Relaxed crystal structures

RbCo2O4 (P21/m), relaxed in r2SCAN:
{"group": "P2_1/m", "cell": {"a": 4.879, "b": 5.626, "c": 6.709, "beta": 103.23}, "sites": [["Rb", "2e", 0.7128, 0.25, 0.5044], ["Co", "2a", 0, 0, 0], ["Co", "2e", 0.4996, 0.25, -0.0019], ["O", "4f", 0.3803, 0.0012, 0.1474], ["O", "2e", 0.8797, 0.25, 0.1434], ["O", "2e", 0.1235, 0.25, 0.8544]]}

RbFe2O4 (I-4), relaxed in r2SCAN:
{"group": "I-4", "cell": {"a": 5.779, "c": 7.308}, "sites": [["Rb", "2b", 0, 0, 0.5], ["Fe", "2a", 0, 0, 0], ["Fe", "2c", 0, 0.5, 0.25], ["O", "8g", 0.097, 0.2459, 0.1419]]}

CsFe2O4 (I-4), relaxed in r2SCAN:
{"group": "I-4", "cell": {"a": 5.905, "c": 7.65}, "sites": [["Cs", "2b", 0, 0, 0.5], ["Fe", "2a", 0, 0, 0], ["Fe", "2c", 0, 0.5, 0.25], ["O", "8g", 0.0637, 0.2481, 0.1378]]}

RaAl2O4 (I-4), relaxed in r2SCAN:
{"group": "I-4", "cell": {"a": 5.494, "c": 7.733}, "sites": [["Ra", "2b", 0, 0, 0.5], ["Al", "2a", 0, 0, 0], ["Al", "2c", 0, 0.5, 0.25], ["O", "8g", 0.089, 0.2484, 0.1281]]}

RaAl2O4 (I-4), relaxed in HSE06:
{"group": "I-4", "cell": {"a": 5.487, "c": 7.734}, "sites": [["Ra", "2b", 0, 0, 0.5], ["Al", "2a", 0, 0, 0], ["Al", "2c", 0, 0.5, 0.25], ["O", "8g", 0.0897, 0.2485, 0.128]]}

RbFe2O4 (P6322), relaxed in r2SCAN:
{"group": "P6_322", "cell": {"a": 5.507, "c": 9.055}, "sites": [["Rb", "2b", 0, 0, 0.25], ["Fe", "4f", "1/3", "2/3", 0.0532], ["O", "2c", "1/3", "2/3", 0.25], ["O", "6g", 0.372, 0, 0]]}

CsFe2O4 (P6322), relaxed in r2SCAN:
{"group": "P6_322", "cell": {"a": 5.666, "c": 9.138}, "sites": [["Cs", "2b", 0, 0, 0.25], ["Fe", "4f", "1/3", "2/3", 0.0544], ["O", "2c", "1/3", "2/3", 0.25], ["O", "6g", 0.3985, 0, 0]]}

CsFe2O4 (P-62c), relaxed in r2SCAN:
{"group": "P-62c", "cell": {"a": 5.673, "c": 9.125}, "sites": [["Cs", "2b", 0, 0, 0.25], ["Fe", "4f", "1/3", "2/3", 0.0542], ["O", "2c", "1/3", "2/3", 0.25], ["O", "6g", 0.3992, 0, 0]]}
